Relaxed structures: Cs4SnS4

In Cs4SnS4, every Cs atom was replaced by K or Rb. Each began in the structure of Cs4SnS4, and the atoms and the lattice relaxed within its symmetry.

Rb4SnS4 (P-43m), held on the lattice of Cs4SnS4, relaxed in PBE (VASP):
{"group": "P-43m", "cell": {"a": 7.125}, "sites": [["Rb", "4e", 0.2229, 0.2229, 0.2229], ["S", "4e", 0.3016, 0.3016, 0.6984], ["Sn", "1b", 0.5, 0.5, 0.5]]}
